Relaxed structures: Cmcm TiSi2(010) on Fd-3m Bi2Ir2O7(110)

6 cells of TiSi2(010) on 1 of Bi2Ir2O7(110), with [001] along [1-10]; the film is strained by +2.3% and −2.5% in the plane and +0.3% along its normal. The learned potential PET-MAD placed the film on the substrate, for up to three pairs of terminations. DFT then relaxed up to 6 Å on each side of the interface, with the rest of the substrate held and the rest of the film rigid, and the same atoms of each slab alone.

The interface (16 Bi, 16 Ir, 56 O, 48 Si and 24 Ti atoms), relaxed in r2SCAN+rVV10:
160
Lattice="7.2885 0 0 0 10.3076 0 0 0 40.32" pbc="T T F"
O 2.227 2.629 6.922
O 5.878 10.257 6.918
O 5.201 2.756 6.965
O 1.554 10.128 6.955
Bi 7.08 4.159 7.107
Bi 3.437 8.719 7.101
Ir 3.624 3.893 7.373
Ir 7.268 8.993 7.372
O 2.169 5.125 7.614
O 5.097 5.181 7.603
O 1.457 7.708 7.609
O 5.812 7.761 7.614
Bi 1.85 1.308 8.59
Bi 5.494 1.264 8.593
O 0.011 2.746 8.675
O 3.658 10.131 8.666
O 3.611 7.312 8.949
O 3.665 2.999 9.048
O 7.254 5.571 8.952
Ir 1.809 6.406 9.033
Ir 5.452 6.48 9.032
O 0.026 9.885 9.048
O 2.13 5.119 10.517
O 5.127 5.16 10.502
O 1.487 7.728 10.501
O 5.773 7.764 10.517
Bi 0 3.756 10.802
Ir 3.646 3.856 10.843
Ir 0 9.029 10.843
Bi 3.642 9.128 10.802
O 2.125 2.609 11.197
O 5.173 2.628 11.21
O 1.527 10.258 11.209
O 5.768 10.278 11.193
O 3.644 0.453 12.631
Ir 1.822 1.288 12.631
Ir 5.466 1.288 12.631
O 0 2.124 12.631
O 3.644 4.701 12.631
O 0 5.154 12.631
Bi 1.822 6.442 12.631
Bi 5.466 6.442 12.631
O 3.644 7.731 12.631
O 0 8.184 12.631
O 1.502 0 14.133
O 5.787 0 14.133
O 2.143 2.577 14.133
O 5.146 2.577 14.133
Bi 0 3.865 14.453
Ir 3.644 3.865 14.453
Ir 0 9.019 14.453
Bi 3.644 9.019 14.453
O 2.143 5.154 14.774
O 5.146 5.154 14.774
O 1.502 7.731 14.774
O 5.787 7.731 14.774
Ir 1.797 6.431 16.227
Ir 5.483 6.449 16.236
O 3.64 7.291 16.235
Bi 5.494 1.211 16.321
O 3.656 3.05 16.321
O 7.277 5.569 16.293
O 7.274 9.923 16.259
Bi 1.857 1.28 16.504
O 7.267 2.664 16.537
O 3.655 10.156 16.475
O 2.05 5.133 17.716
O 1.457 7.734 17.708
O 5.838 7.766 17.697
O 5.182 5.19 17.756
Ir 3.63 3.966 18.082
Bi 3.713 8.728 18.099
Ir 0.015 9.07 18.056
Bi 7.133 4.036 18.172
O 1.66 10.214 18.403
O 5.675 10.239 18.401
O 2.312 2.54 18.631
O 5.034 2.643 18.726
Bi 1.534 6.476 19.628
Bi 5.611 6.61 19.936
O 0.05 1.254 20.015
Ti 3.63 2.541 20.007
O 0.136 8.368 19.99
O 3.569 4.5 20.194
O 3.704 9.891 20.281
Ir 1.829 0.446 20.418
Ir 5.559 0.447 20.415
O 0.139 3.888 20.687
O 3.006 7.296 21.357
Ti 0.117 2.298 21.55
Ti 7.185 8.787 21.908
Ti 3.868 9.039 21.968
Ti 3.707 5.139 22.058
Ti 0.038 5.183 22.149
Si 1.846 7.074 22.628
Si 1.94 0.494 22.7
Si 5.503 0.62 22.718
Si 5.387 3.406 22.823
Si 5.518 7.018 22.768
Si 2.045 3.425 22.854
Si 0.059 0.185 24.102
Si 3.721 0.232 24.183
Si 0.058 3.61 24.224
Si 3.689 7.03 24.256
Si 0.04 7.061 24.256
Si 3.708 3.576 24.484
Ti 1.884 8.774 24.846
Ti 1.869 5.34 24.895
Ti 5.522 5.323 24.937
Ti 5.515 8.782 24.897
Ti 1.852 1.884 24.976
Ti 5.562 1.899 25.003
Si 1.88 0.167 26.925
Si 5.523 0.172 26.936
Si 0.062 1.895 26.922
Si 3.702 1.892 26.926
Si 1.876 3.623 26.945
Si 0.057 5.338 26.875
Si 3.696 5.345 26.903
Si 1.879 7.067 26.912
Si 5.521 7.056 26.932
Si 0.052 8.773 26.864
Si 3.701 8.769 26.872
Si 5.532 3.624 26.959
Ti 0.055 0.181 28.898
Ti 3.7 0.181 28.898
Ti 0.055 3.617 28.898
Ti 3.7 3.617 28.898
Ti 0.055 7.053 28.898
Ti 3.7 7.053 28.898
Si 1.877 1.899 29.535
Si 5.521 1.899 29.535
Si 1.877 5.335 29.535
Si 5.521 5.335 29.535
Si 1.877 8.771 29.535
Si 5.521 8.771 29.535
Si 0.052 1.898 31.11
Si 3.696 1.898 31.11
Si 0.052 5.334 31.11
Si 3.696 5.334 31.11
Si 0.052 8.77 31.11
Si 3.696 8.77 31.11
Ti 1.875 0.179 31.642
Ti 5.519 0.179 31.642
Ti 1.875 3.615 31.642
Ti 5.519 3.615 31.642
Ti 1.875 7.051 31.642
Ti 5.519 7.051 31.642
Si 0.051 0.179 33.648
Si 3.696 0.179 33.648
Si 0.051 3.615 33.648
Si 3.696 3.615 33.648
Si 0.051 7.051 33.648
Si 3.696 7.051 33.648
Si 1.875 1.9 33.681
Si 5.52 1.9 33.681
Si 1.875 5.336 33.681
Si 5.52 5.336 33.681
Si 1.875 8.772 33.681
Si 5.52 8.772 33.681

The strained slab of Cmcm TiSi2(010) alone (48 Si and 24 Ti atoms), relaxed in r2SCAN+rVV10:
72
Lattice="7.2885 0 0 0 10.3076 0 0 0 25.6" pbc="T T F"
Ti 3.638 2.599 7.105
Ti 7.282 2.599 7.105
Ti 3.638 6.034 7.105
Ti 7.282 6.034 7.105
Ti 3.638 9.47 7.103
Ti 7.282 9.47 7.103
Si 1.816 0.881 7.322
Si 5.46 0.881 7.325
Si 1.816 4.316 7.329
Si 5.46 4.317 7.329
Si 1.816 7.753 7.325
Si 5.46 7.752 7.321
Si 3.638 0.88 9.043
Si 7.283 0.881 9.043
Si 3.639 4.316 9.046
Si 7.283 4.316 9.045
Si 3.639 7.753 9.043
Si 7.282 7.753 9.043
Ti 1.817 2.599 9.718
Ti 5.461 2.599 9.718
Ti 1.817 6.035 9.718
Ti 5.461 6.034 9.718
Ti 1.817 9.47 9.718
Ti 5.461 9.471 9.718
Si 1.816 0.881 11.748
Si 5.461 0.881 11.748
Si 3.638 2.599 11.68
Si 7.282 2.599 11.68
Si 1.816 4.317 11.748
Si 5.46 4.317 11.748
Si 3.638 6.035 11.68
Si 7.283 6.035 11.68
Si 1.816 7.753 11.748
Si 5.46 7.753 11.748
Si 3.638 9.47 11.68
Si 7.283 9.47 11.68
Ti 3.639 0.881 13.688
Ti 7.283 0.881 13.688
Ti 3.639 4.316 13.688
Ti 7.283 4.316 13.688
Ti 3.639 7.752 13.688
Ti 7.283 7.752 13.688
Si 1.816 2.599 14.325
Si 5.46 2.599 14.325
Si 1.816 6.034 14.325
Si 5.46 6.034 14.325
Si 1.816 9.47 14.325
Si 5.46 9.47 14.325
Si 3.636 2.598 15.9
Si 7.28 2.598 15.9
Si 3.636 6.033 15.9
Si 7.28 6.033 15.9
Si 3.636 9.469 15.9
Si 7.28 9.469 15.9
Ti 1.814 0.878 16.432
Ti 5.458 0.878 16.432
Ti 1.814 4.314 16.432
Ti 5.458 4.314 16.432
Ti 1.814 7.75 16.432
Ti 5.458 7.75 16.432
Si 3.635 0.878 18.438
Si 7.279 0.878 18.438
Si 3.635 4.314 18.438
Si 7.279 4.314 18.438
Si 3.635 7.75 18.438
Si 7.279 7.75 18.438
Si 1.814 2.599 18.471
Si 5.459 2.599 18.471
Si 1.814 6.035 18.471
Si 5.459 6.035 18.471
Si 1.814 9.471 18.471
Si 5.459 9.471 18.471

The interface (16 Bi, 16 Ir, 56 O, 48 Si and 24 Ti atoms), relaxed in r2SCAN+rVV10:
160
Lattice="7.2885 0 0 0 10.3076 0 0 0 40.32" pbc="T T F"
O 7.277 5.101 6.947
O 3.632 7.782 6.95
O 3.651 4.797 7.12
Bi 5.446 6.43 7.149
O 0.009 8.087 7.121
O 3.641 0.53 7.168
O 7.285 2.042 7.157
Bi 1.801 6.456 7.151
Ir 1.819 1.287 7.254
Ir 5.463 1.289 7.254
O 2.109 2.672 8.575
O 5.18 2.675 8.572
O 1.535 10.215 8.58
O 5.755 10.211 8.57
Bi 7.288 3.892 8.724
Bi 3.645 8.991 8.724
Ir 3.645 3.919 8.848
Ir 0.002 8.968 8.849
O 2.143 5.205 9.187
O 5.143 5.207 9.187
O 1.502 7.682 9.189
O 5.788 7.678 9.186
O 7.286 2.594 10.703
O 3.643 3.046 10.718
O 7.287 5.637 10.73
Ir 1.823 6.441 10.732
Ir 5.466 6.444 10.732
O 3.643 7.247 10.731
O 0.001 9.836 10.718
O 3.643 10.289 10.703
Bi 1.82 1.288 10.822
Bi 5.464 1.288 10.822
O 2.143 5.154 12.226
O 5.146 5.154 12.226
O 1.502 7.731 12.226
O 5.787 7.731 12.226
Bi 0 3.865 12.546
Ir 3.644 3.865 12.546
Ir 0 9.019 12.546
Bi 3.644 9.019 12.546
O 1.502 0 12.867
O 5.787 0 12.867
O 2.143 2.577 12.867
O 5.146 2.577 12.867
O 3.644 0.453 14.368
Ir 1.822 1.288 14.368
Ir 5.466 1.288 14.368
O 0 2.124 14.368
O 3.644 4.701 14.368
O 0 5.154 14.368
Bi 1.822 6.442 14.368
Bi 5.466 6.442 14.368
O 3.644 7.731 14.368
O 0 8.184 14.368
O 1.5 0 15.9
O 5.801 0.017 15.918
O 2.156 2.56 15.917
O 5.144 2.577 15.899
Bi 7.222 3.788 16.136
Bi 3.578 9.098 16.135
Ir 3.641 3.915 16.205
Ir 7.286 8.968 16.205
O 2.132 5.183 16.468
O 5.146 5.192 16.473
O 1.504 7.691 16.472
O 5.776 7.701 16.468
Bi 5.671 1.079 18.033
Bi 2.027 1.502 18.034
O 7.268 5.608 17.966
Ir 1.809 6.431 17.977
Ir 5.452 6.454 17.976
O 3.623 7.28 17.967
O 0.102 2.637 18.102
O 3.566 3.165 18.083
O 7.209 9.719 18.084
O 3.746 10.251 18.099
Bi 7.244 4.118 19.703
O 2.112 5.305 19.693
O 5.128 5.33 19.687
O 1.481 7.559 19.684
O 5.758 7.583 19.689
Bi 3.599 8.772 19.702
Ir 3.633 4.027 20.081
Ir 7.276 8.859 20.079
O 2.094 2.697 20.207
O 5.207 2.739 20.199
O 1.565 10.147 20.198
O 5.736 10.188 20.206
Ti 1.8 6.439 21.329
Ti 5.462 6.463 21.329
Ti 1.835 2.947 22.014
Ti 5.415 2.948 22.012
Ti 1.773 9.943 22.013
Ti 5.478 9.944 22.014
Si 3.631 4.741 22.452
Si 7.271 4.793 22.475
Si 3.627 8.096 22.474
Si 7.275 8.157 22.458
Si 7.272 1.334 22.65
Si 3.628 1.25 22.651
Si 1.826 4.773 23.997
Si 5.432 4.772 24
Si 1.79 8.121 24.003
Si 5.468 8.12 23.999
Si 1.807 1.294 24.201
Si 5.451 1.292 24.201
Ti 7.273 6.458 24.65
Ti 3.629 3.049 24.713
Ti 7.274 3.053 24.688
Ti 3.629 6.435 24.652
Ti 3.629 9.839 24.688
Ti 7.273 9.845 24.713
Si 3.629 1.291 26.717
Si 7.274 1.295 26.717
Si 1.808 3.02 26.658
Si 5.449 3.019 26.658
Si 3.629 4.74 26.715
Si 7.273 4.739 26.709
Si 1.807 6.446 26.652
Si 5.451 6.446 26.652
Si 3.629 8.154 26.709
Si 7.274 8.153 26.715
Si 1.805 9.873 26.659
Si 5.452 9.873 26.658
Ti 1.807 1.293 28.654
Ti 5.452 1.293 28.654
Ti 1.807 4.729 28.654
Ti 5.452 4.729 28.654
Ti 1.807 8.165 28.654
Ti 5.452 8.165 28.654
Si 3.628 3.011 29.29
Si 7.273 3.011 29.29
Si 3.628 6.447 29.29
Si 7.273 6.447 29.29
Si 3.628 9.882 29.29
Si 7.273 9.882 29.29
Si 1.804 3.01 30.865
Si 5.448 3.01 30.865
Si 1.804 6.446 30.865
Si 5.448 6.446 30.865
Si 1.804 9.881 30.865
Si 5.448 9.881 30.865
Ti 3.627 1.291 31.397
Ti 7.271 1.291 31.397
Ti 3.627 4.727 31.397
Ti 7.271 4.727 31.397
Ti 3.627 8.162 31.397
Ti 7.271 8.162 31.397
Si 1.803 1.29 33.403
Si 5.447 1.29 33.403
Si 3.627 3.012 33.436
Si 7.271 3.012 33.436
Si 1.803 4.726 33.403
Si 5.447 4.726 33.403
Si 3.627 6.447 33.436
Si 7.271 6.447 33.436
Si 1.803 8.162 33.403
Si 5.447 8.162 33.403
Si 3.627 9.883 33.436
Si 7.271 9.883 33.436

The interface (16 Bi, 16 Ir, 56 O, 48 Si and 24 Ti atoms), relaxed in r2SCAN+rVV10:
160
Lattice="7.2885 0 0 0 10.3076 0 0 0 40.32" pbc="T T F"
O 2.227 2.629 6.671
O 5.201 2.756 6.714
O 1.554 10.128 6.705
O 5.878 10.257 6.668
Bi 3.437 8.719 6.85
Bi 7.08 4.159 6.857
Ir 3.624 3.893 7.123
Ir 7.268 8.993 7.121
O 2.169 5.125 7.363
O 5.097 5.181 7.352
O 1.457 7.708 7.358
O 5.812 7.761 7.364
Bi 1.85 1.308 8.339
Bi 5.494 1.264 8.343
O 0.011 2.746 8.424
O 3.658 10.131 8.415
O 7.254 5.571 8.701
O 3.611 7.312 8.699
O 3.665 2.999 8.797
Ir 1.809 6.406 8.782
Ir 5.452 6.48 8.781
O 0.026 9.885 8.797
O 2.13 5.119 10.266
O 5.127 5.16 10.251
O 1.487 7.728 10.251
O 5.773 7.764 10.267
Bi 0 3.756 10.552
Ir 3.646 3.856 10.592
Ir 0 9.029 10.592
Bi 3.642 9.128 10.551
O 2.125 2.609 10.946
O 5.768 10.278 10.942
O 5.173 2.628 10.96
O 1.527 10.258 10.958
O 3.644 0.453 12.381
Ir 1.822 1.288 12.381
Ir 5.466 1.288 12.381
O 0 2.124 12.381
O 3.644 4.701 12.381
O 0 5.154 12.381
Bi 1.822 6.442 12.381
Bi 5.466 6.442 12.381
O 3.644 7.731 12.381
O 0 8.184 12.381
O 1.502 0 13.882
O 5.787 0 13.882
O 2.143 2.577 13.882
O 5.146 2.577 13.882
Bi 0 3.865 14.203
Ir 3.644 3.865 14.203
Ir 0 9.019 14.203
Bi 3.644 9.019 14.203
O 2.143 5.154 14.523
O 5.146 5.154 14.523
O 1.502 7.731 14.523
O 5.787 7.731 14.523
O 3.644 3.024 16.025
O 0 5.622 16.011
Ir 1.823 6.443 16.007
Ir 5.467 6.443 16.007
O 3.645 7.266 16.02
O -0.001 9.861 16.026
Bi 1.821 1.286 16.101
Bi 5.466 1.288 16.101
O 0 2.593 16.077
O 3.645 10.288 16.078
O 2.16 5.181 17.521
O 5.128 5.181 17.521
O 1.486 7.707 17.522
O 5.803 7.707 17.522
Ir 3.644 3.848 17.822
Ir 0 9.039 17.823
Bi 0.001 3.744 17.934
Bi 3.645 9.145 17.938
O 1.502 0.01 18.145
O 5.787 0.009 18.145
O 2.145 2.57 18.147
O 5.143 2.57 18.147
Bi 1.823 6.443 19.448
Bi 5.466 6.442 19.449
O 3.644 0.481 19.649
O 0 2.11 19.601
O 3.644 4.785 19.677
O -0.001 8.098 19.678
Ir 1.813 1.301 19.929
Ir 5.475 1.301 19.929
O 0.001 5 19.882
O 3.645 7.885 19.886
Si 0 1.216 21.396
Si 3.644 1.331 21.386
Si 3.644 4.674 21.402
Si 0 8.201 21.404
Si 0 4.76 21.587
Si 3.645 8.115 21.592
Ti 1.811 3.03 22.327
Ti 5.478 3.03 22.326
Ti 1.831 9.841 22.335
Ti 5.458 9.841 22.335
Ti 1.822 6.438 22.465
Ti 5.467 6.437 22.465
Si 1.822 1.283 24.301
Si 5.466 1.283 24.3
Si 0 3.013 24.285
Si 3.644 3.013 24.265
Si 0 6.436 24.344
Si 3.644 6.437 24.343
Si 0 9.86 24.27
Si 3.644 9.86 24.288
Si 1.827 4.702 24.364
Si 5.461 4.702 24.364
Si 1.816 8.17 24.367
Si 5.472 8.17 24.367
Ti 0 1.281 26.334
Ti 3.644 1.285 26.334
Ti 0 4.709 26.369
Ti 3.644 4.71 26.373
Ti 0 8.162 26.375
Ti 3.644 8.164 26.37
Si 1.822 3.001 26.95
Si 5.466 3.001 26.95
Si 1.822 6.437 26.95
Si 5.466 6.437 26.95
Si 1.822 9.873 26.95
Si 5.466 9.873 26.95
Si 0 2.999 28.495
Si 3.644 2.999 28.495
Si 0 6.435 28.495
Si 3.644 6.435 28.495
Si 0 9.871 28.495
Si 3.644 9.871 28.495
Ti 1.823 1.28 29.093
Ti 5.467 1.28 29.093
Ti 1.823 4.716 29.093
Ti 5.467 4.716 29.093
Ti 1.823 8.152 29.093
Ti 5.467 8.152 29.093
Si 0.003 1.286 31.075
Si 3.647 1.286 31.075
Si 1.825 3.001 31.128
Si 5.469 3.001 31.128
Si 0.003 4.722 31.075
Si 3.647 4.722 31.075
Si 1.825 6.437 31.128
Si 5.469 6.437 31.128
Si 0.003 8.157 31.075
Si 3.647 8.157 31.075
Si 1.825 9.873 31.128
Si 5.469 9.873 31.128
Ti 0.001 3.001 33.066
Ti 3.646 3.001 33.066
Ti 0.001 6.437 33.066
Ti 3.646 6.437 33.066
Ti 0.001 9.873 33.066
Ti 3.646 9.873 33.066
Si 1.824 1.282 33.666
Si 5.468 1.282 33.666
Si 1.824 4.718 33.666
Si 5.468 4.718 33.666
Si 1.824 8.154 33.666
Si 5.468 8.154 33.666

The strained slab of Cmcm TiSi2(010) alone (48 Si and 24 Ti atoms), relaxed in r2SCAN+rVV10:
72
Lattice="7.2885 0 0 0 10.3076 0 0 0 25.6" pbc="T T F"
Si -0.001 1.286 6.971
Si 3.644 1.286 6.971
Si -0.001 4.722 6.971
Si 3.644 4.722 6.972
Si -0.001 8.158 6.971
Si 3.644 8.158 6.972
Ti 1.821 3.004 7.43
Ti 5.466 3.004 7.43
Ti 1.821 6.44 7.429
Ti 5.466 6.44 7.429
Ti 1.821 9.876 7.43
Ti 5.466 9.876 7.43
Si 1.822 1.286 9.422
Si 5.466 1.286 9.422
Si -0.001 3.005 9.392
Si 3.644 3.005 9.392
Si 1.822 4.722 9.422
Si 5.466 4.722 9.422
Si -0.001 6.44 9.392
Si 3.644 6.44 9.392
Si 1.822 8.158 9.422
Si 5.466 8.158 9.422
Si -0.001 9.876 9.392
Si 3.644 9.876 9.392
Ti -0.001 1.287 11.395
Ti 3.644 1.287 11.395
Ti -0.001 4.723 11.395
Ti 3.644 4.723 11.395
Ti -0.001 8.159 11.395
Ti 3.644 8.159 11.395
Si 1.821 3.005 12.031
Si 5.466 3.005 12.031
Si 1.821 6.441 12.031
Si 5.466 6.441 12.031
Si 1.821 9.877 12.031
Si 5.466 9.877 12.031
Si 3.643 3.003 13.576
Si 7.288 3.003 13.576
Si 3.643 6.439 13.576
Si 7.288 6.439 13.576
Si 3.643 9.875 13.576
Si 7.288 9.875 13.576
Ti 1.822 1.284 14.174
Ti 5.466 1.284 14.174
Ti 1.822 4.72 14.174
Ti 5.466 4.72 14.174
Ti 1.822 8.156 14.174
Ti 5.466 8.156 14.174
Si 0.002 1.29 16.156
Si 3.646 1.29 16.156
Si 1.824 3.005 16.209
Si 5.469 3.005 16.209
Si 0.002 4.726 16.156
Si 3.646 4.726 16.156
Si 1.824 6.441 16.209
Si 5.469 6.441 16.209
Si 0.002 8.162 16.156
Si 3.646 8.162 16.156
Si 1.824 9.877 16.209
Si 5.469 9.877 16.209
Ti 0.001 3.005 18.147
Ti 3.645 3.005 18.147
Ti 0.001 6.441 18.147
Ti 3.645 6.441 18.147
Ti 0.001 9.877 18.147
Ti 3.645 9.877 18.147
Si 1.823 1.286 18.747
Si 5.468 1.286 18.747
Si 1.823 4.722 18.747
Si 5.468 4.722 18.747
Si 1.823 8.158 18.747
Si 5.468 8.158 18.747
